Relaxed surfaces of HfZr3Li2N6 (C2/m)

Miller indices refer to the conventional cell with roughly a = 5.5 Å, b = 9.5 Å, c = 5.5 Å, beta = 109.5°. A slab's termination, or an adsorbate's site, needn't be the most stable one. Unless it was free, the lattice is the bulk crystal's, which may come from another functional.

A (10-1) slab (4 Hf, 8 Li, 24 N and 12 Zr atoms), relaxed in RPBE:
48
Lattice="6.4344 0 0 0 9.7319 0 0 0 22.067" pbc="T T F"
N 4.737 1.512 7.501
N 4.737 8.22 7.501
Zr 3.3 3.238 7.648
Zr 3.3 6.494 7.648
Zr 3.217 0 7.735
Hf 6.307 0 7.706
N 1.62 1.543 7.69
Li 6.39 3.249 7.667
N 1.808 4.866 7.659
N 4.709 4.866 7.749
Li 6.39 6.483 7.667
N 1.62 8.189 7.69
N 3.155 3.289 9.737
Zr 1.584 4.866 9.736
N 3.155 6.443 9.737
N 0.017 0 9.758
Zr 1.516 1.663 9.845
Zr 1.516 8.069 9.845
N 3.063 0 9.908
Li 4.746 1.596 9.871
Hf 4.841 4.866 9.901
Li 4.746 8.136 9.871
N 0.017 3.338 10.006
N 0.017 6.393 10.006
N 1.482 1.527 12.061
N 1.482 8.204 12.061
Hf 3.093 0 12.166
Zr 6.417 3.203 12.222
Li 3.188 3.27 12.196
N 4.87 4.866 12.159
Li 3.188 6.462 12.196
Zr 6.417 6.529 12.222
Zr 6.349 0 12.331
N 4.779 1.577 12.33
N 1.482 4.866 12.309
N 4.779 8.155 12.33
N 3.224 0 14.318
Zr 4.716 4.866 14.332
N 6.126 0 14.408
Li 1.543 1.617 14.4
Zr 4.633 1.628 14.419
N 6.314 3.323 14.377
Hf 1.626 4.866 14.361
N 6.314 6.409 14.377
Li 1.543 8.115 14.4
Zr 4.633 8.104 14.419
N 3.197 3.354 14.566
N 3.197 6.378 14.566

A (10-1) slab with H added as an adsorbate (1 H, 4 Hf, 8 Li, 24 N and 12 Zr atoms), relaxed in RPBE with the first 24 atoms held:
49
Lattice="6.4344 0 0 0 9.7319 0 0 0 22.067" pbc="T T F"
N 4.737 1.512 6.251
N 4.737 8.22 6.251
N 1.62 1.543 6.44
Zr 3.3 3.238 6.398
Li 6.39 3.249 6.417
N 1.808 4.866 6.409
Zr 3.3 6.494 6.398
Li 6.39 6.483 6.417
N 1.62 8.189 6.44
Zr 3.217 0 6.485
Hf 6.307 0 6.456
N 4.709 4.866 6.499
N 0.017 0 8.508
N 3.155 3.289 8.487
Zr 1.584 4.866 8.486
N 3.155 6.443 8.487
Li 4.746 1.596 8.621
Zr 1.516 1.663 8.595
Zr 1.516 8.069 8.595
Li 4.746 8.136 8.621
N 3.063 0 8.658
Hf 4.841 4.866 8.651
N 0.017 3.338 8.756
N 0.017 6.393 8.756
N 1.476 1.525 10.824
N 1.477 8.207 10.824
Hf 3.086 0 10.904
Zr 6.345 0 10.93
Zr 6.4 3.197 10.94
Li 3.181 3.303 10.877
N 4.853 4.866 10.905
Li 3.179 6.433 10.881
Zr 6.4 6.535 10.939
N 4.78 1.569 11.08
N 1.482 4.867 11.054
N 4.781 8.163 11.081
Li 1.631 1.828 13.038
Li 1.628 7.904 13.041
N 3.247 0 13.074
Zr 4.588 1.676 13.149
N 6.326 3.333 13.135
Hf 1.581 4.867 13.093
Zr 4.714 4.866 13.055
N 6.328 6.399 13.136
Zr 4.589 8.058 13.15
N 6.14 0 13.279
N 3.196 3.339 13.315
N 3.197 6.395 13.316
H 0.536 0.002 13.884

A (10-1) slab with H added as an adsorbate (1 H, 4 Hf, 8 Li, 24 N and 12 Zr atoms), relaxed in RPBE with the first 24 atoms held:
49
Lattice="6.4344 0 0 0 9.7319 0 0 0 22.067" pbc="T T F"
N 4.737 1.512 6.251
N 4.737 8.22 6.251
N 1.62 1.543 6.44
Zr 3.3 3.238 6.398
Li 6.39 3.249 6.417
N 1.808 4.866 6.409
Zr 3.3 6.494 6.398
Li 6.39 6.483 6.417
N 1.62 8.189 6.44
Zr 3.217 0 6.485
Hf 6.307 0 6.456
N 4.709 4.866 6.499
N 0.017 0 8.508
N 3.155 3.289 8.487
Zr 1.584 4.866 8.486
N 3.155 6.443 8.487
Li 4.746 1.596 8.621
Zr 1.516 1.663 8.595
Zr 1.516 8.069 8.595
Li 4.746 8.136 8.621
N 3.063 0 8.658
Hf 4.841 4.866 8.651
N 0.017 3.338 8.756
N 0.017 6.393 8.756
Li 3.198 6.52 10.705
N 1.483 1.538 10.82
N 1.506 8.19 10.822
Zr 6.392 3.169 10.916
Li 3.159 3.269 10.921
N 4.838 4.88 10.921
Hf 3.091 9.731 10.897
Zr 6.351 0.003 11.002
Zr 6.43 6.532 10.967
N 4.777 1.592 11.063
N 1.494 4.858 11.092
N 4.773 8.138 11.098
Zr 4.715 4.84 13.046
N 3.241 0.002 13.083
Li 1.544 1.544 13.126
Zr 4.614 1.638 13.142
Hf 1.535 4.769 13.115
N 6.311 6.383 13.138
Li 1.528 8.237 13.103
N 6.153 9.729 13.146
N 6.292 3.356 13.158
Zr 4.731 8.173 13.164
N 3.189 3.336 13.3
N 3.173 6.38 13.663
H 2.928 6.579 14.647

A (10-1) slab with OH added as an adsorbate (1 H, 4 Hf, 8 Li, 24 N, 1 O and 12 Zr atoms, net moment 0.9 μB), relaxed in RPBE with the first 24 atoms held:
50
Lattice="6.4344 0 0 0 9.7319 0 0 0 22.067" pbc="T T F"
N 4.737 1.512 6.251
N 4.737 8.22 6.251
N 1.62 1.543 6.44
Zr 3.3 3.238 6.398
Li 6.39 3.249 6.417
N 1.808 4.866 6.409
Zr 3.3 6.494 6.398
Li 6.39 6.483 6.417
N 1.62 8.189 6.44
Zr 3.217 0 6.485
Hf 6.307 0 6.456
N 4.709 4.866 6.499
N 0.017 0 8.508
N 3.155 3.289 8.487
Zr 1.584 4.866 8.486
N 3.155 6.443 8.487
Li 4.746 1.596 8.621
Zr 1.516 1.663 8.595
Zr 1.516 8.069 8.595
Li 4.746 8.136 8.621
N 3.063 0 8.658
Hf 4.841 4.866 8.651
N 0.017 3.338 8.756
N 0.017 6.393 8.756
N 1.473 1.544 10.794
N 1.485 8.195 10.816
Li 3.176 3.257 10.948
N 4.861 4.875 10.898
Hf 3.144 9.663 10.938
Zr 0.002 3.206 10.953
N 1.466 4.86 11.042
Li 3.17 6.496 10.986
Zr 6.334 6.59 10.959
N 4.805 8.191 11.013
N 4.774 1.573 11.084
Zr 6.339 9.73 11.082
N 3.228 0.02 13.079
N 6.304 3.359 13.137
Hf 1.597 4.9 13.083
Zr 4.706 4.885 13.073
N 6.316 6.4 13.134
N 6.162 0.081 13.168
Li 1.51 1.506 13.174
Zr 4.641 1.622 13.172
N 3.195 6.387 13.246
Li 1.573 8.167 13.153
N 3.199 3.39 13.3
Zr 4.672 8.141 13.495
O 4.775 8.152 15.486
H 5.329 8.429 16.224

A (10-1) slab with OH added as an adsorbate (1 H, 4 Hf, 8 Li, 24 N, 1 O and 12 Zr atoms, net moment 0.7 μB), relaxed in RPBE with the first 24 atoms held:
50
Lattice="6.4344 0 0 0 9.7319 0 0 0 22.067" pbc="T T F"
N 4.737 1.512 6.251
N 4.737 8.22 6.251
N 1.62 1.543 6.44
Zr 3.3 3.238 6.398
Li 6.39 3.249 6.417
N 1.808 4.866 6.409
Zr 3.3 6.494 6.398
Li 6.39 6.483 6.417
N 1.62 8.189 6.44
Zr 3.217 0 6.485
Hf 6.307 0 6.456
N 4.709 4.866 6.499
N 0.017 0 8.508
N 3.155 3.289 8.487
Zr 1.584 4.866 8.486
N 3.155 6.443 8.487
Li 4.746 1.596 8.621
Zr 1.516 1.663 8.595
Zr 1.516 8.069 8.595
Li 4.746 8.136 8.621
N 3.063 0 8.658
Hf 4.841 4.866 8.651
N 0.017 3.338 8.756
N 0.017 6.393 8.756
N 1.479 1.524 10.799
N 1.48 8.208 10.799
Hf 3.095 0 10.909
N 4.884 4.866 10.907
Zr 6.32 0 11.027
Zr 0.082 3.257 10.994
Li 3.185 3.31 10.978
N 1.461 4.867 11.006
Li 3.182 6.42 10.976
Zr 0.082 6.475 10.994
N 4.753 1.552 11.069
N 4.752 8.181 11.069
N 3.205 0.001 13.083
N 6.136 0 13.14
Zr 4.641 1.632 13.146
N 6.24 3.295 13.136
Zr 4.717 4.866 13.066
N 6.236 6.441 13.135
Zr 4.642 8.101 13.146
Li 1.507 1.494 13.179
Li 1.506 8.242 13.177
N 3.19 3.366 13.29
N 3.187 6.364 13.296
Hf 1.626 4.865 13.489
O 1.289 4.858 15.458
H 1.898 4.94 16.203

A (10-1) slab with OH added as an adsorbate (1 H, 4 Hf, 8 Li, 24 N, 1 O and 12 Zr atoms, net moment 0.5 μB), relaxed in RPBE with the first 24 atoms held:
50
Lattice="6.4344 0 0 0 9.7319 0 0 0 22.067" pbc="T T F"
N 4.737 1.512 6.251
N 4.737 8.22 6.251
N 1.62 1.543 6.44
Zr 3.3 3.238 6.398
Li 6.39 3.249 6.417
N 1.808 4.866 6.409
Zr 3.3 6.494 6.398
Li 6.39 6.483 6.417
N 1.62 8.189 6.44
Zr 3.217 0 6.485
Hf 6.307 0 6.456
N 4.709 4.866 6.499
N 0.017 0 8.508
N 3.155 3.289 8.487
Zr 1.584 4.866 8.486
N 3.155 6.443 8.487
Li 4.746 1.596 8.621
Zr 1.516 1.663 8.595
Zr 1.516 8.069 8.595
Li 4.746 8.136 8.621
N 3.063 0 8.658
Hf 4.841 4.866 8.651
N 0.017 3.338 8.756
N 0.017 6.393 8.756
N 1.443 1.508 10.787
N 1.443 8.222 10.79
Hf 3.056 0.003 10.915
N 4.935 4.867 10.942
Zr 6.284 0 10.971
N 4.714 1.561 11.046
Zr 0.021 3.252 11.008
Li 3.257 3.366 11.011
Li 3.247 6.355 11.011
Zr 0.021 6.479 11.013
N 4.708 8.17 11.044
N 1.506 4.863 11.141
N 3.16 0.002 13.072
Zr 4.635 1.628 13.139
N 6.242 3.131 13.084
N 6.224 6.622 13.089
Zr 4.621 8.102 13.134
Li 1.376 8.29 13.138
N 6.109 9.729 13.111
Li 1.381 1.445 13.16
Hf 1.805 4.843 13.328
N 3.295 3.404 13.416
Zr 4.968 4.859 13.376
N 3.274 6.309 13.437
O 0.372 4.834 15.004
H 0.412 5.668 15.502
